Relaxed surfaces of LiCo3O6 (C2/m)

Miller indices refer to the conventional cell with roughly a = 4.8 Å, b = 8.3 Å, c = 5.1 Å, beta = 108.5°. A slab's termination, or an adsorbate's site, needn't be the most stable one. Unless it was free, the lattice is the bulk crystal's, which may come from another functional.

A (10-1) slab (15 Co, 5 Li and 30 O atoms, net moment 4 μB), relaxed in r2SCAN:
50
Lattice="5.7995 0 0 0 8.3459 0 0 0 22.4131" pbc="T T F"
O 3.015 2.85 6.931
O 3.049 5.552 6.92
O 3.069 0.045 7.033
Co 4.091 4.19 7.228
Co 4.169 6.98 7.248
Co 4.128 1.421 7.274
O 5.417 2.825 7.314
Li 1.38 4.159 7.278
O 5.446 5.533 7.338
O 5.386 0.027 7.376
O 4.278 1.371 9.089
O 4.275 6.974 9.065
Co 5.549 2.775 9.212
O 4.352 4.185 9.214
Co 5.545 5.547 9.213
Li 2.608 8.308 9.17
Co 5.535 8.34 9.228
O 0.991 1.347 9.344
O 0.999 4.158 9.323
O 0.976 6.966 9.334
O 5.689 2.779 11.073
O 5.684 5.528 11.072
O 5.695 8.333 11.117
Co 1.129 1.382 11.207
Co 1.129 4.157 11.207
Li 4.028 4.177 11.207
Co 1.129 6.932 11.207
O 2.368 2.779 11.34
O 2.373 5.528 11.341
O 2.362 8.333 11.296
O 1.267 1.347 13.069
O 1.258 4.158 13.09
O 1.281 6.966 13.08
Co 2.508 2.775 13.202
O 3.704 4.185 13.199
Co 2.512 5.547 13.2
Co 2.522 8.34 13.185
Li 5.449 8.308 13.243
O 3.779 1.371 13.324
O 3.782 6.974 13.348
O 2.671 0.027 15.037
Co 3.929 1.421 15.139
O 2.639 2.825 15.099
Li 0.877 4.159 15.135
O 2.611 5.533 15.075
Co 3.966 4.19 15.185
Co 3.888 6.98 15.165
O 4.988 0.045 15.38
O 5.041 2.85 15.482
O 5.008 5.552 15.493

A (10-1) slab with OH added as an adsorbate (30 Co, 1 H, 10 Li and 61 O atoms, net moment 5 μB), relaxed in r2SCAN with the first 54 atoms held:
102
Lattice="5.7995 8.3459 0 -5.7995 8.3459 0 0 0 22.4131" pbc="T T F"
O -2.751 5.552 5.67
O 3.049 5.552 5.67
O -2.784 11.196 5.681
O 3.015 11.196 5.681
O -2.73 8.39 5.783
O 3.069 8.39 5.783
Co -1.709 4.19 5.978
Li 1.38 4.159 6.028
Co -1.631 6.98 5.998
Co 4.169 6.98 5.998
Co -1.672 9.767 6.024
Co 4.128 9.767 6.024
Co -1.709 12.536 5.978
Li 1.38 12.505 6.028
O -0.382 2.825 6.064
O -0.354 5.533 6.088
O -0.414 8.373 6.126
O 5.386 8.373 6.126
O -0.382 11.171 6.064
O -0.354 13.879 6.088
O -1.524 6.974 7.815
O 4.275 6.974 7.815
O -1.521 9.716 7.839
O 4.278 9.716 7.839
Li -3.192 8.308 7.92
Li 2.608 8.308 7.92
Co -0.25 2.775 7.962
O -1.447 4.185 7.964
Co -0.254 5.547 7.963
Co -0.264 8.34 7.978
Co 5.535 8.34 7.978
Co -0.25 11.121 7.962
O -1.447 12.531 7.964
Co -0.254 13.893 7.963
O 0.999 4.158 8.073
O -4.824 6.966 8.084
O 0.976 6.966 8.084
O -4.809 9.693 8.094
O 0.991 9.693 8.094
O 0.999 12.504 8.073
O -0.111 2.779 9.823
O -0.115 5.528 9.822
O -0.111 11.125 9.823
O -0.115 13.874 9.822
O -0.105 8.333 9.867
O 5.695 8.333 9.867
Li -1.771 4.177 9.957
Co 1.129 4.157 9.957
Co -4.671 6.932 9.957
Co 1.129 6.932 9.957
Co -4.671 9.728 9.957
Co 1.129 9.728 9.957
Li -1.771 12.522 9.957
Co 1.129 12.502 9.957
O 2.352 8.338 10.041
O -3.428 5.53 10.093
O 2.385 5.512 10.11
O -3.441 8.329 10.058
O -3.431 11.137 10.098
O 2.378 11.132 10.085
O -4.539 6.965 11.819
O 1.251 6.97 11.815
O -4.557 9.685 11.813
O 1.263 9.707 11.825
O 1.256 12.497 11.837
O 1.241 4.167 11.853
Co -3.305 8.331 11.939
Co 2.505 8.337 11.935
Li 5.401 8.306 11.91
Co 2.506 11.11 11.944
O -2.105 4.145 11.976
Co -3.299 5.541 11.956
Co 2.475 5.566 11.97
Li -0.347 8.289 11.967
Co -3.322 11.109 11.966
O -2.041 6.963 12.089
O 3.759 6.971 12.068
O -2.047 9.725 12.078
O 3.781 9.699 12.085
O -2.123 12.517 12.132
Li 0.637 12.542 13.743
O 2.538 5.611 13.841
O -3.145 8.317 13.817
O 2.65 8.346 13.804
O -3.27 11.1 13.824
O 2.622 11.119 13.833
Co -1.862 4.153 13.937
O -3.18 5.515 13.852
Co -1.901 6.929 13.901
Co 3.893 6.911 13.882
Co -1.921 9.729 13.88
Co 3.899 9.711 13.914
Li 0.865 4.039 13.98
O -0.833 8.319 14.109
Co -2.046 12.522 14.11
O -0.818 13.838 14.088
O -0.797 5.5 14.231
O 4.95 8.307 14.18
O -0.8 2.796 14.252
O -0.889 11.086 14.281
O -2.393 12.537 15.842
H -1.942 11.775 16.231

A (10-1) slab with OH added as an adsorbate (30 Co, 1 H, 10 Li and 61 O atoms, net moment 7 μB), relaxed in r2SCAN with the first 54 atoms held:
102
Lattice="5.7995 8.3459 0 -5.7995 8.3459 0 0 0 22.4131" pbc="T T F"
O -2.751 5.552 5.67
O 3.049 5.552 5.67
O -2.784 11.196 5.681
O 3.015 11.196 5.681
O -2.73 8.39 5.783
O 3.069 8.39 5.783
Co -1.709 4.19 5.978
Li 1.38 4.159 6.028
Co -1.631 6.98 5.998
Co 4.169 6.98 5.998
Co -1.672 9.767 6.024
Co 4.128 9.767 6.024
Co -1.709 12.536 5.978
Li 1.38 12.505 6.028
O -0.382 2.825 6.064
O -0.354 5.533 6.088
O -0.414 8.373 6.126
O 5.386 8.373 6.126
O -0.382 11.171 6.064
O -0.354 13.879 6.088
O -1.524 6.974 7.815
O 4.275 6.974 7.815
O -1.521 9.716 7.839
O 4.278 9.716 7.839
Li -3.192 8.308 7.92
Li 2.608 8.308 7.92
Co -0.25 2.775 7.962
O -1.447 4.185 7.964
Co -0.254 5.547 7.963
Co -0.264 8.34 7.978
Co 5.535 8.34 7.978
Co -0.25 11.121 7.962
O -1.447 12.531 7.964
Co -0.254 13.893 7.963
O 0.999 4.158 8.073
O -4.824 6.966 8.084
O 0.976 6.966 8.084
O -4.809 9.693 8.094
O 0.991 9.693 8.094
O 0.999 12.504 8.073
O -0.111 2.779 9.823
O -0.115 5.528 9.822
O -0.111 11.125 9.823
O -0.115 13.874 9.822
O -0.105 8.333 9.867
O 5.695 8.333 9.867
Li -1.771 4.177 9.957
Co 1.129 4.157 9.957
Co -4.671 6.932 9.957
Co 1.129 6.932 9.957
Co -4.671 9.728 9.957
Co 1.129 9.728 9.957
Li -1.771 12.522 9.957
Co 1.129 12.502 9.957
O 2.355 8.338 10.043
O -3.422 5.527 10.117
O 2.374 5.524 10.092
O -3.439 8.333 10.058
O -3.428 11.126 10.085
O 2.378 11.134 10.088
O 1.275 4.163 11.842
O 1.275 6.948 11.842
O -4.55 6.975 11.822
O -4.553 9.71 11.817
O 1.248 9.684 11.816
O 1.229 12.495 11.836
Co 2.522 5.556 11.937
Co -3.314 8.34 11.949
Li -0.423 8.334 11.917
Co 2.512 8.325 11.934
Li 5.391 8.363 11.891
Co -3.28 11.124 11.938
Co 2.478 11.103 11.95
Co -3.323 5.539 11.988
O -2.076 12.523 11.952
O -2.146 4.148 12.076
O 3.797 6.981 12.056
O -2.031 9.7 12.096
O 3.761 9.709 12.096
O -2.063 6.965 12.188
Li 0.794 3.594 13.815
O 2.704 5.578 13.831
O 2.653 8.296 13.808
O -3.235 8.411 13.803
O 2.511 11.078 13.841
O -3.185 11.191 13.845
Li 0.821 12.553 13.845
O -3.302 5.526 13.899
Co 3.967 6.956 13.88
Co 3.846 9.738 13.928
Co -1.939 9.772 13.909
Co -1.827 12.543 13.932
Co -2.068 7.018 14.022
Co -2.061 4.141 14.081
H 0.689 6.227 14.17
O -0.93 8.372 14.232
O 4.966 8.373 14.187
O -0.792 11.183 14.228
O -0.724 13.884 14.247
O -0.908 2.813 14.31
O 0.373 5.429 14.632
O -1.061 5.591 14.704

A (10-1) slab with OH added as an adsorbate (30 Co, 1 H, 10 Li and 61 O atoms, net moment 9 μB), relaxed in r2SCAN with the first 54 atoms held:
102
Lattice="5.7995 8.3459 0 -5.7995 8.3459 0 0 0 22.4131" pbc="T T F"
O -2.751 5.552 5.67
O 3.049 5.552 5.67
O -2.784 11.196 5.681
O 3.015 11.196 5.681
O -2.73 8.39 5.783
O 3.069 8.39 5.783
Co -1.709 4.19 5.978
Li 1.38 4.159 6.028
Co -1.631 6.98 5.998
Co 4.169 6.98 5.998
Co -1.672 9.767 6.024
Co 4.128 9.767 6.024
Co -1.709 12.536 5.978
Li 1.38 12.505 6.028
O -0.382 2.825 6.064
O -0.354 5.533 6.088
O -0.414 8.373 6.126
O 5.386 8.373 6.126
O -0.382 11.171 6.064
O -0.354 13.879 6.088
O -1.524 6.974 7.815
O 4.275 6.974 7.815
O -1.521 9.716 7.839
O 4.278 9.716 7.839
Li -3.192 8.308 7.92
Li 2.608 8.308 7.92
Co -0.25 2.775 7.962
O -1.447 4.185 7.964
Co -0.254 5.547 7.963
Co -0.264 8.34 7.978
Co 5.535 8.34 7.978
Co -0.25 11.121 7.962
O -1.447 12.531 7.964
Co -0.254 13.893 7.963
O 0.999 4.158 8.073
O -4.824 6.966 8.084
O 0.976 6.966 8.084
O -4.809 9.693 8.094
O 0.991 9.693 8.094
O 0.999 12.504 8.073
O -0.111 2.779 9.823
O -0.115 5.528 9.822
O -0.111 11.125 9.823
O -0.115 13.874 9.822
O -0.105 8.333 9.867
O 5.695 8.333 9.867
Li -1.771 4.177 9.957
Co 1.129 4.157 9.957
Co -4.671 6.932 9.957
Co 1.129 6.932 9.957
Co -4.671 9.728 9.957
Co 1.129 9.728 9.957
Li -1.771 12.522 9.957
Co 1.129 12.502 9.957
O -3.426 5.531 10.094
O 2.374 5.525 10.091
O -3.438 8.335 10.052
O 2.36 8.335 10.066
O -3.433 11.121 10.097
O 2.367 11.125 10.084
O 1.248 4.159 11.84
O -4.531 6.969 11.821
O 1.278 6.963 11.837
Li 5.372 8.33 11.837
O -4.548 9.69 11.816
O 1.262 9.698 11.826
O 1.247 12.508 11.836
Co 2.504 5.549 11.947
Co -3.299 8.339 11.945
Co 2.5 11.127 11.945
O -2.105 4.195 11.956
Co -3.301 5.548 11.957
Li -0.369 8.319 11.991
Co 2.523 8.342 11.963
Co -3.308 11.118 11.96
O -2.104 12.523 11.952
O -2.039 6.986 12.124
O 3.783 6.967 12.095
O -2.042 9.704 12.108
O 3.773 9.728 12.094
O -3.225 5.537 13.836
O 2.613 5.533 13.822
O -3.207 8.366 13.829
O 2.708 8.357 13.827
O 2.608 11.178 13.839
Li 0.833 4.143 13.882
Co -1.869 4.198 13.938
Co 3.892 6.919 13.924
Co -1.946 6.965 13.944
O 5.132 8.357 13.906
Co -1.919 9.756 13.92
Co 3.888 9.792 13.914
O -3.205 11.169 13.861
Li 0.856 12.443 13.879
Co -1.86 12.503 13.938
O -0.795 2.861 14.231
O -0.876 8.374 14.194
O -0.791 11.158 14.242
O -0.827 5.555 14.278
O -0.802 13.848 14.26
H -4.701 8.37 14.583
O -5.592 8.37 15.034

A (10-1) slab with O2H added as an adsorbate (30 Co, 1 H, 10 Li and 62 O atoms, net moment 7 μB), relaxed in r2SCAN with the first 54 atoms held:
103
Lattice="5.7995 8.3459 0 -5.7995 8.3459 0 0 0 22.4131" pbc="T T F"
O -2.751 5.552 5.67
O 3.049 5.552 5.67
O -2.784 11.196 5.681
O 3.015 11.196 5.681
O -2.73 8.39 5.783
O 3.069 8.39 5.783
Co -1.709 4.19 5.978
Li 1.38 4.159 6.028
Co -1.631 6.98 5.998
Co 4.169 6.98 5.998
Co -1.672 9.767 6.024
Co 4.128 9.767 6.024
Co -1.709 12.536 5.978
Li 1.38 12.505 6.028
O -0.382 2.825 6.064
O -0.354 5.533 6.088
O -0.414 8.373 6.126
O 5.386 8.373 6.126
O -0.382 11.171 6.064
O -0.354 13.879 6.088
O -1.524 6.974 7.815
O 4.275 6.974 7.815
O -1.521 9.716 7.839
O 4.278 9.716 7.839
Li -3.192 8.308 7.92
Li 2.608 8.308 7.92
Co -0.25 2.775 7.962
O -1.447 4.185 7.964
Co -0.254 5.547 7.963
Co -0.264 8.34 7.978
Co 5.535 8.34 7.978
Co -0.25 11.121 7.962
O -1.447 12.531 7.964
Co -0.254 13.893 7.963
O 0.999 4.158 8.073
O -4.824 6.966 8.084
O 0.976 6.966 8.084
O -4.809 9.693 8.094
O 0.991 9.693 8.094
O 0.999 12.504 8.073
O -0.111 2.779 9.823
O -0.115 5.528 9.822
O -0.111 11.125 9.823
O -0.115 13.874 9.822
O -0.105 8.333 9.867
O 5.695 8.333 9.867
Li -1.771 4.177 9.957
Co 1.129 4.157 9.957
Co -4.671 6.932 9.957
Co 1.129 6.932 9.957
Co -4.671 9.728 9.957
Co 1.129 9.728 9.957
Li -1.771 12.522 9.957
Co 1.129 12.502 9.957
O -3.424 5.528 10.095
O 2.379 5.526 10.117
O -3.442 8.331 10.059
O 2.358 8.333 10.059
O -3.423 11.138 10.07
O 2.368 11.125 10.096
O 1.237 4.159 11.838
O -4.534 6.952 11.83
O 1.245 6.976 11.824
O -4.547 9.697 11.809
O 1.262 9.699 11.823
O 1.267 12.511 11.838
Co 2.5 8.336 11.949
Co -3.315 11.108 11.929
O -2.092 4.185 11.966
Co -3.29 5.556 11.952
Co 2.46 5.557 11.983
Co -3.298 8.338 11.958
Li 5.444 8.285 12
Li -0.408 8.404 11.966
Co 2.508 11.119 11.96
O -2.028 6.987 12.101
O 3.742 6.953 12.111
O -2.034 9.69 12.096
O 3.768 9.7 12.088
O -2.117 12.542 12.072
O -3.263 11.122 13.749
Li 0.727 12.607 13.75
O -3.172 5.544 13.841
O -3.158 8.357 13.821
O 2.659 8.356 13.809
Co -1.839 4.174 13.938
O 2.552 5.53 13.857
Co 3.856 6.923 13.926
Co -1.89 6.977 13.923
Co 3.927 9.735 13.903
Co -1.957 9.8 13.931
O -0.759 11.154 13.905
O 2.647 11.153 13.855
Li 0.884 4.095 13.957
Co -1.961 12.464 14.01
O 4.97 8.343 14.14
O -0.827 13.834 14.149
O -0.765 2.827 14.233
O -0.85 8.348 14.201
O -0.788 5.532 14.251
O -2.206 12.051 15.8
O -2.104 10.61 15.949
H -1.2 10.526 16.294

A (10-1) slab with O2H added as an adsorbate (30 Co, 1 H, 10 Li and 62 O atoms, net moment 7 μB), relaxed in r2SCAN with the first 54 atoms held:
103
Lattice="5.7995 8.3459 0 -5.7995 8.3459 0 0 0 22.4131" pbc="T T F"
O -2.751 5.552 5.67
O 3.049 5.552 5.67
O -2.784 11.196 5.681
O 3.015 11.196 5.681
O -2.73 8.39 5.783
O 3.069 8.39 5.783
Co -1.709 4.19 5.978
Li 1.38 4.159 6.028
Co -1.631 6.98 5.998
Co 4.169 6.98 5.998
Co -1.672 9.767 6.024
Co 4.128 9.767 6.024
Co -1.709 12.536 5.978
Li 1.38 12.505 6.028
O -0.382 2.825 6.064
O -0.354 5.533 6.088
O -0.414 8.373 6.126
O 5.386 8.373 6.126
O -0.382 11.171 6.064
O -0.354 13.879 6.088
O -1.524 6.974 7.815
O 4.275 6.974 7.815
O -1.521 9.716 7.839
O 4.278 9.716 7.839
Li -3.192 8.308 7.92
Li 2.608 8.308 7.92
Co -0.25 2.775 7.962
O -1.447 4.185 7.964
Co -0.254 5.547 7.963
Co -0.264 8.34 7.978
Co 5.535 8.34 7.978
Co -0.25 11.121 7.962
O -1.447 12.531 7.964
Co -0.254 13.893 7.963
O 0.999 4.158 8.073
O -4.824 6.966 8.084
O 0.976 6.966 8.084
O -4.809 9.693 8.094
O 0.991 9.693 8.094
O 0.999 12.504 8.073
O -0.111 2.779 9.823
O -0.115 5.528 9.822
O -0.111 11.125 9.823
O -0.115 13.874 9.822
O -0.105 8.333 9.867
O 5.695 8.333 9.867
Li -1.771 4.177 9.957
Co 1.129 4.157 9.957
Co -4.671 6.932 9.957
Co 1.129 6.932 9.957
Co -4.671 9.728 9.957
Co 1.129 9.728 9.957
Li -1.771 12.522 9.957
Co 1.129 12.502 9.957
O -3.439 8.332 10.046
O -3.426 5.525 10.092
O 2.385 5.519 10.093
O 2.36 8.333 10.057
O -3.428 11.138 10.105
O 2.367 11.122 10.094
O 1.24 4.166 11.829
O -4.522 6.959 11.828
O 1.255 6.979 11.816
O -4.552 9.687 11.81
O 1.261 9.694 11.82
O 1.258 12.503 11.838
Co 2.478 5.555 11.95
Co -3.287 8.336 11.936
Co 2.506 8.341 11.942
O -2.093 4.179 11.959
Co -3.287 5.544 11.954
Li -0.366 8.31 11.995
Li 5.457 8.325 12.022
Co -3.328 11.114 11.975
Co 2.504 11.118 11.959
O -2.019 6.972 12.109
O 3.762 6.967 12.094
O -2.042 9.715 12.063
O 3.767 9.71 12.089
O -2.126 12.528 12.107
O -3.195 5.533 13.819
O 2.512 5.591 13.788
O -3.14 8.363 13.784
O 2.648 8.379 13.812
O 2.633 11.16 13.848
Li 0.684 12.542 13.781
Co -1.926 6.983 13.928
Co 3.842 6.965 13.906
Co -1.888 9.777 13.868
Co 3.914 9.763 13.915
O -3.234 11.09 13.857
Co -1.851 4.185 13.959
O -0.827 8.402 14.144
O 4.973 8.376 14.136
O -0.819 11.24 14.1
Co -2.039 12.531 14.089
O -0.874 13.934 14.184
O -0.794 2.844 14.303
Li 0.875 4.533 14.274
O -0.82 5.56 14.302
O -2.465 12.689 15.84
H 1.97 3.037 15.925
O 1.981 3.999 16.065
